Relaxed structures: Pm-3m TaIr3(110) on Cmcm Pd3S(110)

4 cells of TaIr3(110) on 3 of Pd3S(110), with [001] along [1-1-2]; the film is strained by +1.5% and −0.7% in the plane and +0.1% along its normal. The learned potential PET-MAD placed the film on the substrate, for up to three pairs of terminations. DFT then relaxed up to 6 Å on each side of the interface, with the rest of the substrate held and the rest of the film rigid, and the same atoms of each slab alone.

The interface (60 Ir, 54 Pd, 18 S and 20 Ta atoms), relaxed in r2SCAN+rVV10:
152
Lattice="4.5546 6.2993 0 -9.1092 6.2993 0 0 0 40.32" pbc="T T F"
S -1.406 1.577 7.338
S -5.961 7.877 7.338
S -1.406 7.877 7.338
Pd -2.531 4.716 8.096
Pd 2.023 4.716 8.096
Pd -2.531 11.015 8.096
Pd -0.294 3.124 8.642
Pd -4.848 6.319 8.632
Pd -0.293 6.319 8.632
Pd 4.261 6.319 8.632
Pd -4.848 9.423 8.642
Pd -0.294 9.423 8.642
Pd -7.194 7.869 9.248
Pd -2.64 7.869 9.248
Pd 1.915 7.869 9.248
S -3.907 4.725 9.943
S 0.647 4.725 9.943
S -3.907 11.024 9.943
Pd -6.224 4.731 10.667
Pd -1.67 4.731 10.667
Pd 2.885 4.731 10.667
Pd -0.415 1.57 10.992
Pd -4.97 7.869 10.992
Pd -0.415 7.869 10.992
S -7.292 7.875 11.605
S -2.737 7.875 11.605
S 1.817 7.876 11.605
Pd -3.993 4.722 12.29
Pd 0.561 4.722 12.29
Pd -3.993 11.021 12.29
Pd -1.749 3.15 12.968
Pd -6.304 6.299 12.968
Pd -1.749 6.299 12.968
Pd 2.805 6.299 12.968
Pd -6.304 9.449 12.968
Pd -1.749 9.449 12.968
Pd 0.497 1.575 13.619
Pd -4.058 7.874 13.619
Pd 0.497 7.874 13.619
S -5.306 4.729 14.307
S -0.83 4.736 14.314
S -5.327 11.038 14.344
Pd 1.425 4.575 14.915
Pd -3.046 11.126 14.851
Pd -3.163 4.255 15.241
Pd -6.314 8.023 15.297
Pd -1.798 1.444 15.359
Pd -1.755 7.845 15.365
S 0.538 2.015 15.865
S -4.094 7.666 15.892
S 0.494 8.267 15.904
Pd 3.489 5.167 16.671
Pd -0.964 3.614 16.847
Pd 0.378 6.095 16.841
Pd -3.376 9.573 16.924
Pd -7.764 6.5 17.008
Pd -3.037 6.25 17.369
Pd -0.407 9.634 17.532
Pd 1.679 3.226 17.619
Pd -5.255 7.929 17.989
Pd 1.876 8.022 17.989
S -6.835 4.761 18.253
S -1.213 5.295 18.355
S 3.663 6.589 18.445
Pd -0.467 2.558 19.399
Pd -2.892 4.037 19.426
Pd 1.675 5.529 19.371
Pd -5.024 5.651 19.427
Pd -0.519 7.326 19.376
Pd -2.855 8.701 19.411
Pd -5.156 10.285 19.355
Pd -7.327 7.274 19.492
Ta -0.561 4.863 20.778
Ir 4.055 6.396 20.776
Ta -5.1 8.012 20.794
Ta 1.726 7.998 20.798
Ir -0.544 9.567 20.846
Ta -2.798 11.112 20.762
Ir 1.725 3.27 20.86
Ir -2.842 6.427 20.864
Ir -0.552 2.485 22.119
Ir -2.827 4.05 22.14
Ir -5.112 5.628 22.145
Ir 1.724 5.634 22.111
Ir -0.537 7.215 22.125
Ir -2.819 8.785 22.137
Ir -5.087 10.377 22.11
Ir -7.393 7.193 22.154
Ta 1.734 3.271 23.508
Ir -0.55 4.848 23.503
Ta -2.825 6.419 23.507
Ta 4.008 6.42 23.532
Ir -5.109 8.003 23.51
Ir 1.74 7.991 23.498
Ta -0.548 9.574 23.511
Ir -2.819 11.14 23.512
Ir -0.548 2.486 24.876
Ir -2.822 4.058 24.878
Ir -5.105 5.637 24.88
Ir 1.724 5.634 24.875
Ir -7.381 7.207 24.884
Ir -0.545 7.205 24.874
Ir -2.827 8.785 24.878
Ir -5.101 10.36 24.873
Ir 1.73 3.272 26.253
Ta -0.548 4.846 26.253
Ir -2.825 6.422 26.253
Ir 4.007 6.422 26.253
Ta -5.102 7.996 26.253
Ta 1.73 7.996 26.253
Ir -0.548 9.572 26.253
Ta -2.825 11.145 26.253
Ir -0.548 2.483 27.629
Ir -2.825 4.059 27.626
Ir -5.103 5.633 27.629
Ir 1.729 5.633 27.629
Ir -7.38 7.209 27.626
Ir -0.548 7.209 27.626
Ir -2.825 8.783 27.629
Ir -5.102 10.358 27.626
Ta 1.728 3.273 29.02
Ir -0.548 4.846 29.003
Ta -2.826 6.422 29.02
Ta 4.006 6.422 29.02
Ir -5.103 7.996 29.003
Ir 1.729 7.996 29.003
Ta -0.549 9.572 29.02
Ir -2.825 11.146 29.003
Ir -0.548 2.483 30.359
Ir -2.826 4.058 30.358
Ir -5.103 5.633 30.359
Ir 1.729 5.633 30.359
Ir -7.381 7.207 30.358
Ir -0.549 7.207 30.358
Ir -2.825 8.783 30.359
Ir -5.104 10.357 30.358
Ir 1.732 3.272 31.718
Ir -2.822 6.422 31.718
Ir 4.01 6.422 31.718
Ir -0.545 9.571 31.718
Ta -0.546 4.848 31.825
Ta -5.101 7.998 31.825
Ta 1.731 7.998 31.825
Ta -2.824 11.147 31.825
Ir -0.562 2.5 32.997
Ir -2.808 4.042 32.995
Ir -5.117 5.649 32.997
Ir 1.715 5.649 32.997
Ir -7.362 7.191 32.995
Ir -0.53 7.191 32.995
Ir -2.839 8.799 32.997
Ir -5.085 10.341 32.995

The strained slab of Pm-3m TaIr3(110) alone (60 Ir and 20 Ta atoms), relaxed in r2SCAN+rVV10:
80
Lattice="4.5546 6.2993 0 -9.1092 6.2993 0 0 0 25.6" pbc="T T F"
Ir 1.718 3.274 6.754
Ta -0.56 4.849 6.795
Ir -2.837 6.424 6.754
Ir 3.995 6.424 6.754
Ta -5.114 7.999 6.795
Ta 1.718 7.999 6.795
Ir -0.559 9.573 6.754
Ta -2.837 11.148 6.795
Ir -0.573 2.491 7.895
Ir -2.824 4.058 7.894
Ir -5.127 5.641 7.895
Ir 1.705 5.641 7.895
Ir -7.378 7.207 7.894
Ir -0.547 7.207 7.894
Ir -2.85 8.79 7.895
Ir -5.101 10.357 7.894
Ir -0.56 4.849 9.345
Ir -5.114 7.999 9.345
Ir 1.718 7.999 9.345
Ir -2.837 11.149 9.345
Ta 1.718 3.275 9.385
Ta -2.837 6.424 9.385
Ta 3.995 6.424 9.385
Ta -0.56 9.574 9.385
Ir -0.561 2.49 10.729
Ir -2.835 4.059 10.729
Ir -5.116 5.64 10.729
Ir 1.716 5.64 10.729
Ir -7.39 7.208 10.729
Ir -0.558 7.208 10.729
Ir -2.839 8.79 10.729
Ir -5.113 10.358 10.729
Ir 1.718 3.275 12.114
Ta -0.559 4.849 12.114
Ir -2.837 6.425 12.114
Ir 3.995 6.425 12.114
Ta -5.114 7.998 12.114
Ta 1.718 7.998 12.114
Ir -0.559 9.574 12.114
Ta -2.837 11.148 12.114
Ir -0.56 2.486 13.49
Ir -2.837 4.062 13.487
Ir -5.114 5.636 13.49
Ir 1.718 5.636 13.49
Ir -7.391 7.211 13.487
Ir -0.559 7.211 13.487
Ir -2.837 8.786 13.49
Ir -5.114 10.361 13.487
Ta 1.716 3.275 14.88
Ir -0.56 4.849 14.863
Ta -2.838 6.425 14.88
Ta 3.994 6.425 14.88
Ir -5.114 7.999 14.863
Ir 1.718 7.999 14.863
Ta -0.561 9.575 14.88
Ir -2.837 11.149 14.863
Ir -0.56 2.486 16.22
Ir -2.838 4.061 16.219
Ir -5.115 5.636 16.22
Ir 1.717 5.636 16.22
Ir -7.393 7.21 16.219
Ir -0.561 7.21 16.219
Ir -2.837 8.785 16.22
Ir -5.115 10.36 16.219
Ir 1.72 3.275 17.578
Ir -2.834 6.424 17.578
Ir 3.998 6.424 17.578
Ir -0.557 9.574 17.578
Ta -0.558 4.851 17.686
Ta -5.113 8 17.686
Ta 1.719 8 17.686
Ta -2.835 11.15 17.686
Ir -0.574 2.502 18.858
Ir -2.819 4.044 18.855
Ir -5.128 5.652 18.858
Ir 1.703 5.652 18.858
Ir -7.374 7.194 18.855
Ir -0.542 7.194 18.855
Ir -2.851 8.802 18.858
Ir -5.097 10.344 18.855

The interface (60 Ir, 54 Pd, 18 S and 20 Ta atoms), relaxed in r2SCAN+rVV10:
152
Lattice="4.5546 6.2993 0 -9.1092 6.2993 0 0 0 40.32" pbc="T T F"
Pd -0.386 1.571 7.296
Pd -4.941 7.871 7.296
Pd -0.386 7.871 7.296
S -7.252 7.877 7.675
S -2.698 7.877 7.675
S 1.857 7.877 7.675
Pd -4.028 4.722 8.542
Pd 0.526 4.722 8.542
Pd -4.028 11.021 8.542
Pd -1.766 3.18 9.123
Pd -6.322 6.268 9.117
Pd -1.767 6.268 9.117
Pd 2.788 6.268 9.117
Pd -6.321 9.479 9.123
Pd -1.766 9.479 9.123
Pd 0.539 1.577 9.814
Pd -4.015 7.877 9.814
Pd 0.539 7.877 9.814
S -5.334 4.728 10.447
S -0.779 4.728 10.447
S -5.334 11.027 10.447
Pd -3.089 4.727 11.139
Pd 1.465 4.727 11.139
Pd -3.089 11.027 11.139
Pd -1.789 1.575 11.471
Pd -6.343 7.874 11.471
Pd -1.789 7.874 11.471
S 0.432 1.576 12.086
S -4.123 7.876 12.086
S 0.432 7.876 12.086
Pd -5.398 4.724 12.791
Pd -0.843 4.724 12.791
Pd -5.398 11.024 12.791
Pd -3.152 3.15 13.442
Pd 1.403 3.15 13.442
Pd -7.706 6.299 13.442
Pd -3.152 6.299 13.442
Pd 1.403 6.299 13.442
Pd -3.152 9.449 13.442
Pd -0.906 1.575 14.093
Pd -5.46 7.874 14.093
Pd -0.906 7.874 14.093
S 2.416 4.69 14.744
S -2.205 4.734 14.765
S -6.768 4.757 14.77
Pd -0.034 4.956 15.357
Pd -4.569 4.582 15.453
Pd -4.497 10.805 15.512
Pd -7.618 7.531 15.947
Pd -3.069 8.19 15.948
Pd 1.463 7.779 16.021
S -0.749 8.463 16.34
S -0.769 1.294 16.428
S -5.289 7.838 16.372
Pd -2.45 3.996 16.93
Pd 2.113 5.072 16.961
Pd -6.782 4.742 17.155
Pd -1.321 6.433 17.299
Pd 0.018 3.216 17.437
Pd -4.274 6.296 17.743
Pd -4.619 12.224 17.912
Pd -6.411 8.857 18.149
Pd -4.724 3.357 18.302
Pd 1.034 7.148 18.712
S -0.14 5.104 18.835
S -3.518 10.312 18.948
Pd -2.01 3.123 19.445
Pd -6.501 6.387 19.408
Pd -2.087 7.922 19.399
Pd 0.381 1.659 19.533
Pd 2.542 4.828 19.533
S -3.936 5.083 19.705
Ta -1.804 5.613 20.819
Ta 0.287 8.608 20.849
Ta -6.457 8.711 20.847
Ir -2.002 10.272 20.795
Ta -4.293 11.851 20.83
Ir 0.33 3.958 20.88
Ir 2.631 7.142 20.904
Ir -4.272 7.162 20.87
Ir -4.242 4.728 22.109
Ir 0.339 1.621 22.188
Ir -1.969 3.195 22.165
Ir 2.596 4.78 22.199
Ir -6.529 6.323 22.151
Ir 0.343 6.362 22.194
Ir -1.984 7.917 22.153
Ir -4.23 9.482 22.184
Ir -1.972 5.563 23.519
Ta -4.259 7.128 23.544
Ir 0.308 8.717 23.542
Ta -1.963 10.292 23.547
Ta 0.3 3.981 23.572
Ta 2.602 7.142 23.57
Ir -6.507 8.705 23.557
Ir -4.235 11.854 23.552
Ir 0.319 1.628 24.922
Ir -1.97 3.21 24.917
Ir -4.242 4.777 24.899
Ir 2.591 4.774 24.927
Ir -6.523 6.34 24.912
Ir 0.309 6.356 24.929
Ir -1.97 7.922 24.911
Ir -4.247 9.497 24.925
Ir 0.311 3.987 26.296
Ta -1.966 5.561 26.296
Ir -4.243 7.136 26.296
Ir 2.589 7.136 26.296
Ta -6.521 8.71 26.296
Ta 0.311 8.71 26.296
Ir -1.966 10.286 26.296
Ta -4.243 11.86 26.296
Ir 0.311 1.624 27.669
Ir -1.966 3.198 27.672
Ir -4.244 4.774 27.669
Ir 2.588 4.774 27.669
Ir -6.521 6.348 27.672
Ir 0.311 6.348 27.672
Ir -1.966 7.923 27.669
Ir -4.244 9.498 27.672
Ir -1.966 5.561 29.046
Ir -6.521 8.711 29.046
Ir 0.311 8.711 29.046
Ir -4.244 11.86 29.046
Ta 0.31 3.987 29.063
Ta -4.245 7.137 29.063
Ta 2.587 7.137 29.063
Ta -1.968 10.287 29.063
Ir 0.31 1.623 30.401
Ir -1.967 3.198 30.402
Ir -4.245 4.773 30.401
Ir 2.587 4.773 30.401
Ir -6.521 6.347 30.402
Ir 0.311 6.348 30.402
Ir -1.967 7.922 30.401
Ir -4.244 9.497 30.402
Ir 0.314 3.987 31.761
Ir -4.241 7.136 31.761
Ir 2.591 7.136 31.761
Ir -1.964 10.286 31.761
Ta -1.965 5.563 31.868
Ta -6.519 8.712 31.868
Ta 0.312 8.712 31.868
Ta -4.242 11.862 31.868
Ir 0.329 1.607 33.038
Ir -1.981 3.214 33.04
Ir -4.226 4.756 33.038
Ir 2.606 4.756 33.038
Ir -6.535 6.364 33.04
Ir 0.297 6.364 33.04
Ir -1.949 7.906 33.038
Ir -4.258 9.514 33.04

The interface (60 Ir, 54 Pd, 18 S and 20 Ta atoms), relaxed in r2SCAN+rVV10:
152
Lattice="4.5546 6.2993 0 -9.1092 6.2993 0 0 0 40.32" pbc="T T F"
S -1.406 1.577 7.338
S -5.961 7.877 7.338
S -1.406 7.877 7.338
Pd -2.531 4.716 8.095
Pd 2.023 4.716 8.095
Pd -2.531 11.015 8.095
Pd -0.294 3.124 8.641
Pd -4.848 6.319 8.631
Pd -0.293 6.319 8.631
Pd 4.261 6.319 8.631
Pd -4.848 9.423 8.641
Pd -0.294 9.423 8.641
Pd -7.194 7.869 9.248
Pd -2.64 7.869 9.248
Pd 1.915 7.869 9.248
S -3.907 4.725 9.942
S 0.647 4.725 9.942
S -3.907 11.024 9.942
Pd -6.224 4.731 10.667
Pd -1.67 4.731 10.667
Pd 2.885 4.731 10.667
Pd -0.415 1.57 10.991
Pd -4.97 7.869 10.991
Pd -0.415 7.869 10.991
S -7.292 7.875 11.604
S -2.737 7.875 11.604
S 1.817 7.876 11.604
Pd -3.993 4.722 12.29
Pd 0.561 4.722 12.29
Pd -3.993 11.021 12.29
Pd -1.749 3.15 12.967
Pd -6.304 6.299 12.967
Pd -1.749 6.299 12.967
Pd 2.805 6.299 12.967
Pd -6.304 9.449 12.967
Pd -1.749 9.449 12.967
Pd 0.497 1.575 13.618
Pd -4.058 7.874 13.618
Pd 0.497 7.874 13.618
S -5.339 4.712 14.318
S -0.765 4.735 14.313
S -5.306 11.034 14.294
Pd 1.513 4.864 14.833
Pd -3.116 4.643 14.918
Pd -3.351 10.132 15.161
Pd -1.778 1.614 15.299
Pd -6.341 7.666 15.356
Pd -1.85 7.685 15.795
S 0.49 1.442 15.896
S 0.446 7.876 15.898
S -4.125 7.965 15.959
Pd -4.922 11.982 16.501
Pd -5.669 4.038 16.627
Pd -0.971 4.817 16.611
Pd 1.375 3.285 16.883
Pd -3.749 6.009 17.162
Pd 1.317 6.232 17.176
Pd -3.105 3.06 17.314
Pd -5.012 9.398 17.478
Pd -7.138 6.648 17.899
Pd -0.559 1.853 18.025
S 2.488 4.736 18.462
S -5.536 5.235 18.632
Pd -1.615 6.864 18.614
S -2.282 4.622 18.751
Pd -2.825 10.112 18.902
Pd -0.082 4.381 19.207
Pd -4.583 7.45 19.31
Pd 1.876 7.486 19.421
Pd -7.03 8.898 19.448
Pd -0.357 9.039 19.379
Pd -4.755 12.098 19.398
Ir -0.262 1.91 20.808
Ir -2.519 3.536 20.772
Ir -4.891 5.086 20.817
Ir 2.075 5.05 20.81
Ir -7.11 6.619 20.824
Ir -2.513 8.207 20.843
Ir -0.228 6.666 20.863
Ir -4.752 9.747 20.863
Ir -0.238 4.291 22.136
Ta -2.551 5.844 22.091
Ta -7.093 8.961 22.097
Ta -0.21 9.023 22.1
Ta -4.766 12.168 22.101
Ir -4.793 7.422 22.179
Ir 2.042 7.418 22.163
Ir -2.534 10.551 22.183
Ir -0.248 1.908 23.531
Ir -2.513 3.48 23.524
Ir -4.791 5.053 23.537
Ir 2.033 5.05 23.527
Ir -7.064 6.621 23.532
Ir -0.241 6.628 23.53
Ir -2.514 8.197 23.537
Ir -4.804 9.783 23.528
Ta -0.233 4.27 24.846
Ir -2.514 5.838 24.879
Ta -4.792 7.42 24.862
Ta 2.035 7.414 24.861
Ir -7.078 8.993 24.9
Ir -0.241 8.992 24.896
Ta -2.521 10.559 24.857
Ir -4.796 12.143 24.895
Ir -0.239 1.904 26.255
Ir -2.516 3.479 26.252
Ir -4.794 5.053 26.255
Ir 2.038 5.053 26.255
Ir -7.071 6.629 26.252
Ir -0.239 6.629 26.252
Ir -2.517 8.203 26.255
Ir -4.793 9.778 26.252
Ir -0.239 4.267 27.628
Ta -2.516 5.841 27.629
Ir -4.793 7.417 27.628
Ir 2.039 7.417 27.628
Ta -7.071 8.991 27.629
Ta -0.239 8.991 27.629
Ir -2.516 10.567 27.628
Ta -4.793 12.14 27.629
Ir -0.24 1.903 29.007
Ir -2.517 3.479 29.007
Ir -4.794 5.053 29.007
Ir 2.038 5.053 29.007
Ir -7.071 6.629 29.007
Ir -0.239 6.629 29.007
Ir -2.517 8.202 29.007
Ir -4.794 9.779 29.007
Ta -0.242 4.265 30.388
Ir -2.516 5.84 30.387
Ta -4.797 7.415 30.388
Ta 2.035 7.415 30.388
Ir -7.071 8.99 30.387
Ir -0.239 8.99 30.387
Ta -2.52 10.565 30.388
Ir -4.793 12.14 30.387
Ir -0.225 1.892 31.825
Ir -2.533 3.487 31.825
Ir -4.779 5.042 31.825
Ir 2.053 5.042 31.825
Ir -7.088 6.637 31.825
Ir -0.256 6.637 31.825
Ir -2.502 8.192 31.825
Ir -4.81 9.786 31.825
Ir -0.236 4.263 32.999
Ta -2.518 5.838 32.969
Ir -4.791 7.412 32.999
Ir 2.041 7.412 32.999
Ta -7.073 8.988 32.969
Ta -0.241 8.988 32.969
Ir -2.513 10.562 32.999
Ta -4.795 12.138 32.969

The strained slab of Pm-3m TaIr3(110) alone (60 Ir and 20 Ta atoms), relaxed in r2SCAN+rVV10:
80
Lattice="4.5546 6.2993 0 -9.1092 6.2993 0 0 0 25.6" pbc="T T F"
Ir -0.198 1.831 6.753
Ir -2.524 3.454 6.753
Ir -4.752 4.981 6.753
Ir 2.079 4.981 6.753
Ir -7.079 6.604 6.753
Ir -0.247 6.604 6.753
Ir -2.475 8.13 6.753
Ir -4.802 9.754 6.753
Ir -0.223 4.218 8.022
Ta -2.5 5.793 7.951
Ir -4.777 7.367 8.022
Ir 2.055 7.368 8.022
Ta -7.055 8.942 7.951
Ta -0.223 8.942 7.951
Ir -2.5 10.517 8.022
Ta -4.778 12.092 7.951
Ir -0.226 1.861 9.4
Ir -2.496 3.425 9.399
Ir -4.781 5.011 9.4
Ir 2.051 5.011 9.4
Ir -7.051 6.575 9.399
Ir -0.218 6.575 9.399
Ir -2.504 8.16 9.4
Ir -4.773 9.725 9.399
Ta -0.223 4.218 10.732
Ta -4.777 7.368 10.732
Ta 2.055 7.367 10.732
Ta -2.5 10.517 10.732
Ir -2.5 5.793 10.754
Ir -7.054 8.942 10.754
Ir -0.223 8.942 10.754
Ir -4.777 12.092 10.754
Ir -0.222 1.855 12.113
Ir -2.499 3.43 12.11
Ir -4.777 5.005 12.113
Ir 2.055 5.005 12.113
Ir -7.054 6.58 12.11
Ir -0.222 6.58 12.11
Ir -2.5 8.154 12.113
Ir -4.777 9.73 12.11
Ir -0.222 4.219 13.486
Ta -2.499 5.792 13.487
Ir -4.777 7.368 13.486
Ir 2.055 7.368 13.486
Ta -7.054 8.942 13.487
Ta -0.222 8.942 13.487
Ir -2.499 10.518 13.486
Ta -4.777 12.092 13.487
Ir -0.223 1.854 14.865
Ir -2.5 3.431 14.865
Ir -4.777 5.004 14.865
Ir 2.054 5.004 14.865
Ir -7.054 6.58 14.865
Ir -0.222 6.58 14.865
Ir -2.5 8.154 14.865
Ir -4.777 9.73 14.865
Ta -0.226 4.217 16.246
Ir -2.499 5.792 16.245
Ta -4.78 7.367 16.246
Ta 2.052 7.367 16.246
Ir -7.054 8.941 16.245
Ir -0.222 8.941 16.245
Ta -2.503 10.516 16.246
Ir -4.777 12.091 16.245
Ir -0.208 1.844 17.683
Ir -2.516 3.438 17.683
Ir -4.763 4.994 17.683
Ir 2.069 4.994 17.683
Ir -7.071 6.588 17.683
Ir -0.239 6.588 17.683
Ir -2.485 8.143 17.683
Ir -4.794 9.738 17.683
Ta -2.501 5.79 18.827
Ta -7.056 8.94 18.827
Ta -0.224 8.94 18.827
Ta -4.779 12.089 18.827
Ir -0.219 4.214 18.857
Ir -4.774 7.364 18.857
Ir 2.058 7.364 18.857
Ir -2.497 10.514 18.857
